Relaxed structures: Au3Ba on amorphous HfO2

The learned potential PET-MAD made the oxide and the electrode by melting and quenching. DFT then relaxed the atoms toward forces of 0.1 eV/Å.

A periodic stack of oxide and electrode (Au32Ba10Hf42O84), relaxed in r2SCAN:
168
Lattice="10.5 0 0 0 10.5 0 0 0 26.3839" pbc="T T T"
O 6.906 1.2 0.031
Hf 2.824 2.08 0.131
O 3.952 3.83 0.076
O 1.612 6.006 0.248
Hf 5.431 0.009 0.621
O 8.317 3.7 0.648
Hf 6.307 3.071 0.676
Hf 5.778 7.16 0.698
O 1.415 8.593 0.845
O 4.221 8.826 0.848
O 6.907 9.002 0.973
O 9.769 5.698 1.115
O 3.93 6.418 1.086
O 2.004 0.703 1.344
O 9.487 8.417 1.271
O 4.653 1.803 1.432
Hf 10.394 3.786 1.495
Hf 0.114 10.194 1.577
O 1.991 3.243 1.749
O 7.376 6.448 1.792
Hf 0.482 7.068 1.972
Hf 3.518 4.675 2.051
O 5.501 4.351 2.213
O 10.309 1.864 2.273
O 7.016 2.438 2.647
Hf 7.894 8.406 2.733
O 5.602 10.349 2.705
O 8.732 10.329 2.675
O 0.869 5.169 2.983
Hf 3.948 9.016 3.026
O 2.307 7.689 3.183
O 5.579 7.821 3.209
Hf 1.965 1.654 3.257
Hf 7.122 4.685 3.37
O 0.904 10.255 3.534
Hf 8.682 1.585 3.615
O 9.033 3.816 3.62
O 9.648 7.478 3.615
Hf 5.294 1.641 3.682
O 3.597 2.979 3.661
O 3.479 0.375 3.791
O 3.611 5.464 3.846
O 7.343 6.261 4.534
O 0.936 2.593 4.701
O 7.617 8.796 4.733
O 7.023 1.132 4.827
O 5.969 3.883 4.826
Hf 0.323 4.429 4.768
Hf 2.746 6.875 5.021
O 3.915 8.62 5.15
O 9.5 0.695 5.296
Hf 4.038 4.059 5.445
Hf 5.891 7.653 5.418
Hf 0.526 9.69 5.412
Hf 8.952 7.215 5.601
O 4.488 1.812 5.693
O 0.979 7.685 5.69
O 2.01 5.032 5.75
O 4.596 6.153 5.965
O 9.636 5.372 6.108
Hf 7.829 10.382 6.225
O 1.998 0.004 6.375
Hf 4.069 0.06 6.464
O 9.414 8.984 6.536
O 5.878 9.526 6.506
O 7.293 7.164 6.874
Ba 7.03 4.521 7.429
Ba 0.903 6.094 8.195
Au 3.634 3.796 8.322
Ba 1.029 1.198 8.56
Au 5.57 1.715 8.645
Au 8.176 0.866 8.766
Au 3.834 10.251 9.2
Au 3.946 6.42 9.284
Ba 6.697 8.289 9.264
Au 8.716 5.504 10.022
Au 2.038 8.525 10.03
Au 9.739 9.53 10.187
Au 7.346 2.975 10.487
Au 1.585 3.81 10.453
Au 6.005 5.356 10.901
Au 9.842 1.965 11.186
Au 0.122 7.066 11.28
Ba 4.273 2.433 11.68
Au 4.303 9.514 11.847
Ba 3.057 6.206 12.501
Ba 7.343 0.184 12.58
Au 6.163 7.549 12.56
Ba 1.092 9.925 12.939
Au 1.266 2.703 13.001
Ba 8.877 4.651 13.167
Au 8.872 7.953 13.16
Au 3.008 1.851 15.094
Au 5.581 1.157 15.348
Au 6.311 3.733 15.268
Au 3.667 4.455 15.309
Au 5.796 6.355 15.339
Au 6.053 9.028 15.284
Au 8.197 1.766 15.389
Au 0.926 4.099 15.446
Au 3.454 9.728 15.518
Au 0.534 6.723 15.629
Au 3.197 7.08 15.63
Au 8.718 9.57 15.566
Au 0.343 1.506 15.668
Au 8.369 6.76 15.745
Au 0.84 9.363 15.992
Ba 8.98 4.093 17.688
O 2.557 1.242 19.52
O 7.111 4.962 19.476
O 9.991 6.004 19.492
O 7.362 8.245 19.855
Hf 8.157 6.543 20.158
O 5.372 10.407 20.167
Hf 1.22 2.366 20.338
O 1.697 4.273 20.351
O 9.782 2.131 20.459
Hf 3.996 1.039 20.856
O 4.485 3.164 20.851
Hf 6.171 4.304 21.118
Hf 0.794 6.116 21.057
Hf 6.717 9.458 21.258
O 8.812 10.047 21.296
O 2.861 6.227 21.565
O 6.98 6.065 21.803
O 7.721 3.414 21.877
O 9.41 6.553 21.908
O 1.028 8.047 21.898
O 2.977 9.965 21.903
Hf 8.795 1.456 22.069
O 2.2 2.206 22.06
Hf 3.039 4.199 22.075
O 6.846 0.876 22.206
O 5.132 8.206 22.337
Hf 3.033 8.016 22.625
O 0.728 4.901 22.702
O 4.915 4.874 22.744
Hf 9.834 8.942 22.693
O 4.519 1.299 22.953
Hf 8.869 4.828 23.008
O 7.728 8.517 22.958
O 0.053 0.41 23.073
O 9.54 2.941 23.501
Hf 6.427 7.184 23.582
Hf 2.881 0.476 23.691
O 2.902 4.071 24.139
O 8.293 0.716 24.239
Hf 6.188 1.106 24.181
O 7.291 5.306 24.155
O 2.206 6.778 24.246
O 2.935 9.105 24.421
O 9.736 8.704 24.62
Hf 10.18 1.575 24.804
Hf 4.869 4.672 24.789
Hf 1.205 5.11 24.797
O 9.714 5.488 24.764
O 6 3.014 24.888
O 1.672 1.359 24.991
O 4.846 6.842 25.008
O 6.173 9.736 24.975
O 4.163 0.889 25.452
O 7.403 7.431 25.532
Hf 8.2 9.47 25.614
O 0.512 3.339 25.973
Hf 2.782 7.659 26.06
Hf 8.227 5.624 26.178
O 9.669 0.38 26.352
O 6.196 5.148 26.369

A periodic stack of oxide and electrode (Au32Ba10Hf42O84), relaxed in r2SCAN:
168
Lattice="10.5 0 0 0 10.5 0 0 0 25.328" pbc="T T T"
O 3.122 4.25 0.099
O 4.799 9.133 0.114
Hf 1.005 3.872 0.235
O 5.609 3.511 0.312
O 6.904 5.614 0.431
O 9.549 7.253 0.495
O 7.411 8.852 0.545
Hf 1.319 0.135 0.555
O 9.622 10.449 0.615
Hf 4.768 5.441 0.828
O 3.268 7.036 0.922
Hf 7.866 3.787 0.974
Hf 1.128 7.004 1.075
O 5.607 1.017 1.312
Hf 3.914 2.525 1.279
Hf 7.718 7.146 1.451
O 9.808 3.066 1.801
O 1.972 2.854 1.898
O 0.851 5.207 1.951
Hf 4.274 8.633 2.038
O 2.577 9.667 2.01
O 5.666 7.012 2.247
Hf 9.326 1.075 2.393
O 4.402 4.339 2.446
O 0.732 0.517 2.52
O 7.581 2.396 2.556
O 7.607 5.016 2.788
O 0.454 7.897 2.8
O 4.184 1.937 3.226
Hf 6.097 1.151 3.339
O 5.145 9.811 3.346
O 7.897 10.458 3.3
Hf 0.87 3.639 3.449
O 8.23 7.543 3.384
Hf 1.406 9.471 3.777
O 3.37 8.034 3.866
O 9.796 2.255 4.182
Hf 6.429 6.347 4.237
O 2.279 4.988 4.323
Hf 8.099 3.634 4.362
Hf 3.951 3.655 4.384
Hf 9.996 6.837 4.374
O 9.94 4.836 4.479
O 6.142 2.875 4.625
O 10.109 10.055 4.648
O 2.082 2.597 4.837
O 4.711 5.587 4.893
Hf 8.016 9.239 5.058
O 2.649 10.344 5.132
O 1.154 7.58 5.23
O 6.272 8.118 5.18
O 6.326 0.298 5.328
Hf 2.956 6.713 5.256
Hf 4.574 9.45 5.336
O 7.452 5.212 5.438
O 8.974 7.603 5.835
Hf 9.707 1.161 5.943
O 8.155 2.542 6.235
O 4.235 2.825 6.267
Hf 2.666 1.465 6.463
O 3.871 7.965 6.512
Hf 5.994 1.859 6.681
O 8.526 10.276 6.702
O 4.415 0.326 6.861
O 0.753 1.278 7.077
Ba 8.545 5.246 7.771
Ba 4.261 8.963 8.907
Au 5.731 3.814 9.165
Au 3.431 1.869 9.305
Ba 9.313 10.091 9.269
Au 6.332 1.151 9.364
Au 0.731 2.57 10.039
Au 6.331 6.371 9.984
Au 3.548 5.668 10.129
Au 0.767 5.274 10.151
Au 1.217 7.93 10.233
Au 9.011 7.006 10.679
Au 1.928 0.026 10.882
Au 6.748 8.905 11.112
Au 4.612 0.49 11.717
Au 7.422 0.921 12.031
Au 5.422 4.559 11.98
Ba 8.642 4.055 12.213
Au 10.144 0.821 12.301
Ba 2.621 3.127 12.508
Ba 3.569 7.802 12.643
Au 10.2 8.529 12.737
Au 7.55 7.198 13.158
Au 5.674 2.499 13.805
Au 5.989 9.492 13.852
Au 8.693 1.651 14.514
Au 3.752 0.501 14.653
Au 5.807 5.545 14.671
Au 0.648 6.699 14.673
Au 1.613 9.242 14.791
Au 1.009 1.384 14.928
Au 3.155 5.682 14.989
Au 0.828 4.043 15.234
Au 8.615 5.702 15.203
Ba 8.771 8.97 15.792
Au 6.376 0.738 16.054
Au 7.281 3.444 16.102
Ba 4.016 3.111 16.834
Ba 4.531 8.103 16.958
Au 10.398 5.689 17.452
Au 7.471 5.845 17.752
Ba 9.829 2.308 17.947
O 2.266 7.761 18.236
O 9.516 9.445 18.282
O 1.583 0.347 18.401
O 3.776 5.212 18.648
O 4.255 1.709 18.967
Hf 0.945 9.089 18.978
Hf 2.005 6.042 19.192
O 1.393 2.814 19.596
O 7.983 1.332 19.729
Hf 5.447 5.559 19.71
O 4.835 7.564 19.819
Hf 2.559 1.213 19.895
O 6.246 3.609 19.905
Hf 8.475 9.845 19.921
O 9.404 4.001 19.975
Hf 5.947 1.522 20.118
Hf 9.181 6.335 20.088
O 6.252 9.947 20.231
O 0.589 7.293 20.253
O 2.496 9.461 20.498
O 8.355 8.011 20.602
O 10.386 9.872 20.738
O 2.03 5.01 21.043
O 7.248 5.761 21.003
Hf 4.588 9.097 21.017
Hf 7.873 3.726 21.249
O 4.258 0.779 21.319
Hf 0.62 3.488 21.359
O 4.726 5.492 21.654
O 1.765 1.672 21.826
O 6.713 2.14 21.95
O 9.698 5.289 21.936
Hf 1.097 8.95 22.168
O 9.427 2.567 22.288
O 2.466 7.191 22.728
O 5.205 8.242 22.713
Hf 6.272 6.398 22.772
Hf 2.992 5.124 22.853
O 4.093 3.22 23.042
Hf 3.259 1.299 23.117
O 10.287 7.79 23.137
O 2.879 9.739 23.103
O 7.088 4.478 23.168
O 1.392 3.892 23.283
O 0.081 10.256 23.523
Hf 5.965 2.874 23.667
O 7.928 7.169 23.699
O 7.944 10.32 23.718
O 5.225 0.951 23.837
Hf 9.62 5.939 23.778
Hf 9.379 1.419 23.881
O 4.605 6.171 24.146
Hf 3.511 8.083 24.192
Hf 9.159 8.902 24.456
O 0.994 5.879 24.729
O 0.46 1.943 24.988
O 7.678 2.083 24.953
O 9.366 4.345 25.02
Hf 6.349 10.479 25.12
O 2.942 1.223 25.221
O 1.556 8.71 25.176

A periodic stack of oxide and electrode (Au32Ba10Hf42O84), relaxed in r2SCAN:
168
Lattice="10.5 0 0 0 10.5 0 0 0 25.879" pbc="T T T"
Hf 8.479 9.406 0.121
Hf 3.359 9.025 0.238
Hf 5.604 6.671 0.311
O 9.925 7.929 0.413
O 2.087 0.147 0.813
O 1.513 5.225 0.945
O 4.612 0.119 1.137
O 7.131 5.46 1.091
O 6.976 8.327 1.077
O 7.227 0.543 1.218
O 4.195 5.254 1.336
O 1.826 7.968 1.282
O 5.304 2.734 1.356
O 9.489 4.53 1.474
O 10.396 2.02 1.664
O 4.521 7.922 1.671
O 9.484 9.918 1.947
O 2.568 2.585 2.018
Hf 0.863 3.802 2.251
Hf 5.927 9.581 2.264
Hf 2.953 6.594 2.401
Hf 0.094 8.28 2.454
Hf 8.671 1.136 2.646
Hf 4.367 3.651 2.749
Hf 2.907 0.671 2.782
Hf 8.008 5.065 2.85
O 9.024 6.862 3.129
O 1.523 9.792 3.206
O 8.075 3.03 3.28
O 2.499 4.71 3.4
O 5.891 4.85 3.38
O 1.3 6.96 3.614
O 4.315 9.778 3.58
O 7.196 10.369 3.674
O 4.414 2.048 4.033
O 10.377 4.207 4.033
O 4.109 6.877 4.106
O 9.987 8.857 4.459
O 1.781 1.409 4.561
O 9.211 1.123 4.688
O 6.622 7.729 4.74
Hf 1.052 5.499 5.03
O 7.854 5.25 5.059
Hf 8.682 7.42 5.091
Hf 5.707 5.846 5.164
Hf 0.993 10.025 5.175
Hf 8.691 3.124 5.311
Hf 4.462 8.57 5.303
Hf 7.526 10.489 5.622
Hf 5.06 2.1 5.895
O 2.602 9.041 5.853
O 7.166 1.992 6.107
O 5.245 4.082 6.066
O 10.194 6.509 6.094
O 5.513 10.37 6.052
Hf 1.543 2.366 6.321
O 2.1 4.394 6.266
O 10.166 3.1 6.52
O 8.376 8.948 6.507
O 4.774 7.011 6.576
O 0.957 0.529 6.928
O 3.455 1.995 7.017
Ba 3.875 4.964 8.244
Ba 3.162 10.172 8.387
Ba 9.535 7.697 8.655
Au 6.792 6.126 9.619
Au 6.096 0.337 10.15
Au 6.57 3.151 10.149
Au 4.093 2.116 10.431
Au 8.899 4.458 10.458
Au 4.875 8.122 10.509
Au 1.84 3.565 10.803
Au 0.598 6.022 10.881
Au 2.003 8.501 11.031
Au 7.532 8.716 10.973
Au 1.859 0.766 11.22
Au 3.299 6.048 11.275
Ba 8.961 1.201 11.915
Au 9.877 8.169 12.149
Au 3.979 3.836 12.739
Au 10.332 4.206 12.794
Ba 7.012 5.728 12.757
Ba 4.595 10.212 13.175
Au 1.059 9.968 13.626
Au 3.616 7.064 13.845
Au 6.21 2.696 13.877
Au 7.921 8.847 13.946
Au 0.98 2.098 14.237
Au 0.906 7.423 14.47
Au 1.96 4.802 14.585
Au 8.771 2.954 14.775
Au 3.605 2.398 15.088
Au 5.873 7.463 15.321
Au 4.642 4.934 15.628
Au 10.017 5.413 15.709
Au 9.101 0.371 15.878
Au 7.359 5.118 15.965
Au 6.502 10.054 16.057
Au 1.187 10.267 16.439
Au 3.907 0.023 16.487
Ba 0.81 3.022 17.355
Ba 3.1 7.311 17.361
Ba 8.726 7.828 17.4
Ba 6.401 2.434 17.469
O 0.484 7.752 19.041
Hf 0.981 9.694 19.116
O 9.404 3.188 19.286
O 2.977 9.302 19.341
O 2.747 3.761 19.392
O 7.83 6.188 19.498
O 4.604 6.297 19.515
O 9.445 10.042 19.661
O 0.998 1.272 19.762
O 4.529 1.27 19.785
O 6.171 8.731 19.859
O 7.537 1.148 19.982
O 6.636 3.717 20.079
Hf 9.511 1.542 20.43
Hf 8.458 4.553 20.439
Hf 2.707 2.114 20.465
Hf 4.476 9.782 20.494
Hf 6.244 6.744 20.625
Hf 3.567 5.107 20.68
Hf 7.84 9.614 20.92
Hf 6.021 2.092 21.031
Hf 0.422 7.272 21.023
O 2.095 6.214 21.135
O 1.089 9.205 21.204
O 8.994 7.968 21.416
O 10.037 5.461 21.633
O 4.222 3.095 21.74
O 6.048 0.09 21.808
O 3.101 0.592 21.833
O 9.334 2.942 21.976
O 7.444 5.463 22.035
O 4.982 5.677 21.999
O 8.81 0.409 22.186
O 1.726 2.98 22.176
O 6.681 8.016 22.238
O 4.055 8.826 22.269
O 6.782 2.723 22.789
Hf 2.157 9.441 22.84
Hf 0.344 4.202 23.061
Hf 8.492 6.961 23.177
Hf 5.894 4.565 23.373
Hf 3.171 1.928 23.518
Hf 5.841 9.364 23.555
Hf 8.447 1.731 23.729
O 1.576 0.581 23.923
O 1.793 5.288 24.053
O 7.87 8.461 24.325
O 4.337 0.409 24.375
O 9.746 5.692 24.425
O 6.971 0.359 24.483
O 4.611 3.071 24.501
O 9.89 3.08 24.533
O 7.176 5.738 24.488
O 2.175 8.467 24.589
O 4.728 5.565 24.715
O 5.022 8.324 25.038
O 9.536 0.5 25.125
O 2.081 2.809 25.081
Hf 1.006 6.921 25.204
O 7.383 2.886 25.281
Hf 3.101 4.651 25.499
Hf 8.488 4.544 25.622
Hf 0.799 1.326 25.72
Hf 5.703 1.569 25.708
